Relaxed surfaces of ZnSnAs2 (I-42d)

Miller indices refer to the conventional cell with roughly a = 5.8 Å, c = 11.7 Å. A slab's termination, or an adsorbate's site, needn't be the most stable one. Unless it was free, the lattice is the bulk crystal's, which may come from another functional.

A (314) slab (28 As, 14 Sn and 14 Zn atoms), relaxed in r2SCAN+rVV10 with the first 22 atoms held:
56
Lattice="7.1673 0 0 -2.412 17.8387 0 0 0 26.7378" pbc="T T F"
As 2.329 15.665 11.119
Sn 4.79 6.366 11.788
As 3.649 8.717 11.751
Zn 0 15.285 11.788
As -1.254 17.393 11.826
As 4.855 1.526 12.457
Sn 1.206 8.276 12.569
Zn 3.584 17.196 12.569
As -0.048 10.567 12.681
As 1.271 3.619 13.313
Sn 2.412 1.268 13.35
Zn 4.79 10.187 13.35
As 3.535 12.295 13.388
As 0.065 14.267 14.019
Sn 5.996 3.178 14.131
Zn 1.206 12.098 14.131
As 4.741 5.469 14.243
Zn 2.412 5.089 14.912
As 1.158 7.197 14.949
Sn 4.79 14.008 14.912
As 3.649 16.36 14.875
As 4.855 9.169 15.581
As 1.451 14.17 7.535
As -2.189 16.686 7.648
Zn -0.765 14.851 8.33
As 3.792 0.942 8.428
Sn 2.522 16.383 8.638
As 2.263 12.232 8.892
As -0.305 8.814 8.958
Sn 1.373 0.502 9.306
Zn 4.652 9.036 9.663
As 0.024 2.652 9.917
As 3.748 4.835 9.949
Zn 4.722 2.532 10.12
Sn 0.106 11.287 10.186
As -1.212 13.586 10.32
As 0.015 6.943 10.631
Zn 1.692 4.102 10.862
Sn 3.458 13.36 10.986
Zn 5.958 6.995 15.666
As 2.475 0.272 15.819
Zn 0.081 0.237 16.034
Sn 1.268 15.664 16.004
Sn 2.408 9 16.365
As 1.036 11.227 16.381
As 6.015 2.254 16.606
Zn 3.623 2.158 16.774
As 2.24 4.12 17.233
Zn 2.784 12.464 17.294
As 4.987 13.165 17.505
Sn -1.263 10.585 17.586
As 5.931 6.211 18.05
Sn 3.389 6.113 18.358
Sn -0.096 3.756 18.593
Zn -0.118 8.263 18.64
As 2.307 8.399 18.949

A (314) slab (44 As, 22 Sn and 22 Zn atoms), relaxed in r2SCAN+rVV10 with the first 22 atoms held:
88
Lattice="7.1673 0 0 -2.412 17.8387 0 0 0 32.9854" pbc="T T F"
As 4.741 5.469 14.243
Zn 2.412 5.089 14.912
As 1.158 7.197 14.949
Sn 4.79 14.008 14.912
As 3.649 16.36 14.875
As 4.855 9.169 15.581
Zn 5.996 7 15.693
Sn 1.206 15.919 15.693
As 2.364 0.371 15.805
As 1.271 11.262 16.437
As 5.947 2.099 16.511
Sn 2.412 8.91 16.474
Zn -2.378 17.83 16.474
As 2.477 4.071 17.143
Zn 3.618 1.901 17.255
Sn -1.172 10.821 17.255
As 4.741 13.111 17.367
Sn 0.034 3.812 18.036
As 6.061 6.164 17.999
Zn 2.412 12.731 18.036
As 1.158 14.84 18.073
As 4.855 16.811 18.705
As 1.401 14.181 7.604
As 4.856 16.678 7.69
Zn -0.828 14.88 8.333
As 3.669 0.886 8.413
Sn 2.435 16.367 8.765
As -0.59 8.957 8.981
As 2.195 12.239 8.967
Sn 1.263 0.477 9.357
As 3.58 4.791 9.842
As -0.104 2.657 9.853
Zn 4.438 9.194 9.903
Zn 4.589 2.528 10.023
Sn 0.024 11.314 10.243
As -1.291 13.597 10.312
As -0.145 7.04 10.559
Zn 1.584 4.011 10.856
Sn 3.394 13.382 11.042
As 2.304 15.698 11.281
Sn 4.666 6.231 11.696
Zn -0.039 15.176 11.771
As -1.24 17.325 11.83
As 3.499 8.613 11.964
As 4.902 1.546 12.368
Sn 0.982 8.302 12.577
Zn 3.629 17.233 12.595
As -0.068 10.65 12.76
Sn 2.438 1.23 13.311
As 1.291 3.615 13.292
Zn 4.77 10.203 13.368
As 3.497 12.277 13.414
As 0.057 14.268 14.044
Sn 5.994 3.178 14.099
Zn 1.213 12.131 14.188
Sn 3.611 5.745 18.787
As 2.362 8.037 18.909
Zn -1.174 14.606 18.873
Zn 0.022 7.695 19.539
As 3.69 1.035 19.568
Sn 2.428 16.502 19.632
As -1.207 9.789 19.654
Zn 3.587 9.692 20.243
As 2.535 11.872 20.321
Sn 1.24 0.63 20.388
As -0.04 2.909 20.489
Zn 4.779 2.556 21.142
As 3.536 4.667 21.172
Sn 0.144 11.423 21.232
As -1.219 13.685 21.177
As 0.145 6.726 21.764
Zn 1.168 4.516 21.865
As 2.408 15.564 22.101
Zn -0.006 15.448 22.24
Sn 3.63 13.115 22.448
Sn 4.854 6.471 22.538
As 3.484 8.705 22.504
As -1.189 17.503 22.838
Zn 3.581 17.466 23.012
As 4.636 1.6 23.474
Zn 5.245 9.853 23.509
Sn 1.235 8.048 23.805
As 0.261 10.592 23.814
As 1.178 3.674 24.24
Sn 5.81 3.602 24.558
Sn 2.285 1.209 24.805
Zn 2.324 5.718 24.826
As 4.744 5.887 25.135

A (101) slab (12 As, 6 Sn and 6 Zn atoms), relaxed in r2SCAN+rVV10 with the first 10 atoms held:
24
Lattice="5.8381 0 0 -2.919 6.546 0 0 0 29.3033" pbc="T T F"
Zn 2.919 3.943 11.712
As 1.599 1.981 12.365
Zn 2.919 0.019 13.019
As -1.46 4.665 13.547
Sn 0 2.641 14.325
As 4.239 0.679 14.978
Sn 2.919 5.263 15.631
As 1.46 3.239 16.409
Zn 2.919 1.339 16.938
As -1.32 5.923 17.591
As 2.122 5.544 7.124
As 1.081 0.427 8.076
Zn 2.872 3.515 8.091
Sn 0.124 5.338 8.993
As -1.391 3.264 9.813
Sn 0.068 1.163 10.409
As 1.408 5.825 11.205
Zn -0.073 3.896 18.248
As 4.253 2.078 18.836
Sn -0.016 0.124 19.54
As 1.484 4.493 20.065
Zn -0.132 5.686 21.248
Sn 3.157 2.704 21.261
As 1.234 0.79 21.753

A (312) slab (24 As, 12 Sn and 12 Zn atoms), relaxed in r2SCAN+rVV10 with the first 16 atoms held:
48
Lattice="7.1673 0 0 -2.3434 15.8234 0 0 0 23.6505" pbc="T T F"
Zn 4.79 0.725 10.662
Zn 5.996 4.681 10.662
Sn 0.034 8.637 10.662
Sn 1.24 12.592 10.662
As 3.666 5.383 10.976
As 2.46 1.324 11.144
As 4.759 9.477 11.06
As -1.203 13.329 11.228
Sn 2.412 3.604 12.422
Sn 3.618 7.56 12.422
Zn 4.824 11.515 12.422
Zn -1.137 15.471 12.422
As 6.044 0.35 12.736
As -0.031 4.444 12.821
As 2.494 12.115 12.905
As 1.175 8.297 12.989
Sn 6.038 6.611 6.972
As 4.652 11.597 7.186
As 2.237 3.823 7.329
As -1.312 15.63 7.25
Sn 4.803 3.95 7.589
Zn -0.461 10.907 7.941
Zn 0.816 14.988 7.885
As 3.836 7.544 8.03
Zn 3.87 9.846 8.723
Sn 4.957 13.641 8.789
Sn 1.281 1.931 8.871
Zn 2.379 5.793 8.868
As 1.415 10.375 9.221
As 5.939 2.512 9.438
As 0.078 6.355 9.391
As 2.524 14.479 9.365
Zn 1.37 10.418 14.227
Sn 2.394 14.378 14.237
Sn 6.15 2.529 14.26
Zn 0.151 6.361 14.349
As -0.934 11.2 14.443
As -0.115 15.207 14.64
As 3.689 3.301 14.691
As 4.808 7.097 14.746
Sn 4.447 9.633 15.383
Zn 2.061 1.66 15.465
Zn 3.031 5.533 15.51
Sn -1.098 13.19 16.224
As 0.287 2.933 16.515
As 0.871 5.379 16.48
As 2.528 10.953 16.454
As 3.312 13.293 16.504

A (112) slab (16 As, 8 Sn and 8 Zn atoms), relaxed in r2SCAN+rVV10 with the first 16 atoms held:
32
Lattice="7.1673 0 0 0 8.2563 0 0 0 25.3283" pbc="T T F"
As 4.855 4.03 10.515
As 1.271 6.291 10.515
As 4.741 0.099 10.676
As 1.158 1.965 10.676
Zn 2.412 0 11.439
Zn 5.996 2.064 11.439
Sn 2.412 4.128 11.439
Sn 5.996 6.192 11.439
As 6.061 2.163 13.889
As 2.477 8.158 13.889
As 2.364 4.227 14.051
As 5.947 6.094 14.051
Sn 0.034 0 14.814
Sn 3.618 2.064 14.814
Zn 0.034 4.128 14.814
Zn 3.618 6.192 14.814
As 3.646 2.092 6.934
As 0.062 8.229 6.934
As 7.142 4.249 7.634
As 3.558 6.072 7.634
Sn 4.857 0.041 8.028
Sn 1.273 2.023 8.028
Zn 4.769 3.98 7.991
Zn 1.186 6.341 7.991
As 0.014 4.195 17.268
As 3.598 6.126 17.268
As 0.008 0.035 17.433
As 3.592 2.029 17.433
Zn 1.18 2.143 17.593
Zn 4.764 8.177 17.593
Sn 4.85 4.14 18.543
Sn 1.266 6.18 18.543

A (305) slab (28 As, 14 Sn and 14 Zn atoms), relaxed in r2SCAN+rVV10 with the first 21 atoms held:
56
Lattice="5.8381 0 0 -2.919 22.8469 0 0 0 24.5731" pbc="T T F"
Zn 0 21.371 10.322
As -1.46 19.401 10.401
Sn 0 17.253 10.696
As -1.599 15.193 10.883
Sn 0 13.134 11.07
Zn 0 9.015 11.444
As 4.379 10.986 11.365
As 4.518 6.956 11.632
Zn 0 4.897 11.819
As 4.379 2.927 11.899
Sn 0 0.778 12.193
As 1.32 21.566 12.38
Sn 2.919 19.507 12.567
Zn 2.919 15.388 12.942
As 1.46 17.358 12.862
As 1.599 13.329 13.129
Zn 2.919 11.269 13.316
As 1.46 9.299 13.396
Sn 2.919 7.151 13.69
As 1.32 5.091 13.877
Sn 2.919 3.032 14.064
As 4.329 6.823 7.265
As -0.784 11.28 7.424
As 4.173 2.549 7.638
Zn -0.299 8.9 7.865
Sn -0.278 4.688 8.116
As 1.171 21.169 8.084
As 1.142 17.227 8.342
Sn 5.403 0.422 8.524
As 0.958 12.717 8.58
Zn 2.41 19.262 8.928
Sn 3.014 11.047 9.15
Zn 2.687 15.748 9.2
As 1.501 8.905 9.429
Sn 2.989 6.826 9.547
Zn 2.999 2.636 9.885
As 1.565 4.641 9.883
As 1.604 0.606 10.108
As 1.462 0.865 14.362
Zn 0.101 21.803 14.528
As -1.31 19.725 14.644
As -1.426 15.679 14.858
Zn 0.03 17.676 14.869
Sn -0.165 13.406 15.138
As 4.238 11.249 15.355
Zn -0.491 5.207 15.541
Zn 5.357 1.163 15.834
Sn 0.305 9.392 15.776
As 4.323 7.375 15.987
Sn 2.491 19.949 16.243
As 4.195 3.22 16.296
Zn 2.156 11.413 16.577
Sn 2.482 15.625 16.552
As 1.23 22.061 16.739
As 1.218 17.809 17.094
As 1.184 13.53 17.402

A (114) slab (20 As, 10 Sn and 10 Zn atoms), relaxed in r2SCAN+rVV10 with the first 16 atoms held:
40
Lattice="8.2563 0 0 4.1282 10.124 0 0 0 25.1451" pbc="T T F"
As 10.222 5.99 10.724
Sn 2.064 3.379 10.781
Zn 6.192 3.379 10.781
As 6.291 5.829 10.838
As 4.227 9.369 11.918
Sn 4.128 6.757 11.975
Zn 8.256 6.757 11.975
As 8.158 9.208 12.032
As 6.094 2.624 13.113
Zn 2.064 0.012 13.17
Sn 6.192 0.012 13.17
As 2.163 2.463 13.227
As 8.355 6.002 14.307
Zn 4.128 3.391 14.364
Sn 8.256 3.391 14.364
As 4.03 5.841 14.421
As 4.118 6.102 6.86
As 8.297 6.208 7.004
Sn 9.217 3.875 7.479
Zn 3.731 3.978 7.74
As 6.152 9.39 8.099
Zn 10.432 6.696 8.282
Sn 6.132 6.77 8.371
As 10.54 9.047 8.876
Zn 0.215 0.098 9.504
Sn 8.213 10.015 9.516
As 4.249 2.534 9.581
As 8.154 2.549 9.559
As 6.353 9.368 15.504
Sn 6.247 6.748 15.615
Zn 10.27 6.747 15.611
As 10.318 9.233 15.651
Zn 0.083 0.002 16.151
As 8.184 2.351 16.817
As 4.257 2.689 16.76
Sn 8.292 10.063 17.268
Sn 2.007 3.808 17.415
Zn 6.318 3.815 17.414
As 9.455 6.163 18.005
As 6.983 6.026 18.084

A (114) slab (20 As, 10 Sn and 10 Zn atoms), relaxed in r2SCAN+rVV10 with the first 16 atoms held:
40
Lattice="8.2563 0 0 4.1282 10.124 0 0 0 25.1451" pbc="T T F"
As 10.222 5.99 10.724
Sn 2.064 3.379 10.781
Zn 6.192 3.379 10.781
As 6.291 5.829 10.838
As 4.227 9.369 11.918
Sn 4.128 6.757 11.975
Zn 8.256 6.757 11.975
As 8.158 9.208 12.032
As 6.094 2.624 13.113
Zn 2.064 0.012 13.17
Sn 6.192 0.012 13.17
As 2.163 2.463 13.227
As 8.355 6.002 14.307
Zn 4.128 3.391 14.364
Sn 8.256 3.391 14.364
As 4.03 5.841 14.421
As 4.093 6.095 6.859
As 8.282 6.209 6.995
Sn 9.2 3.876 7.477
Zn 3.722 3.971 7.743
As 6.122 9.392 8.108
Zn 10.411 6.701 8.291
Sn 6.111 6.769 8.371
As 10.505 9.068 8.791
Zn 0.172 0.075 9.519
Sn 8.196 10.01 9.513
As 4.246 2.529 9.58
As 8.155 2.541 9.558
As 6.358 9.371 15.506
Zn 10.27 6.748 15.612
Sn 6.248 6.751 15.616
As 10.315 9.233 15.651
Zn 4.212 10.123 16.15
As 8.183 2.35 16.816
As 4.258 2.687 16.76
Sn 8.295 10.06 17.278
Sn 2.007 3.808 17.413
Zn 6.318 3.817 17.413
As 9.454 6.162 18.005
As 6.983 6.027 18.085
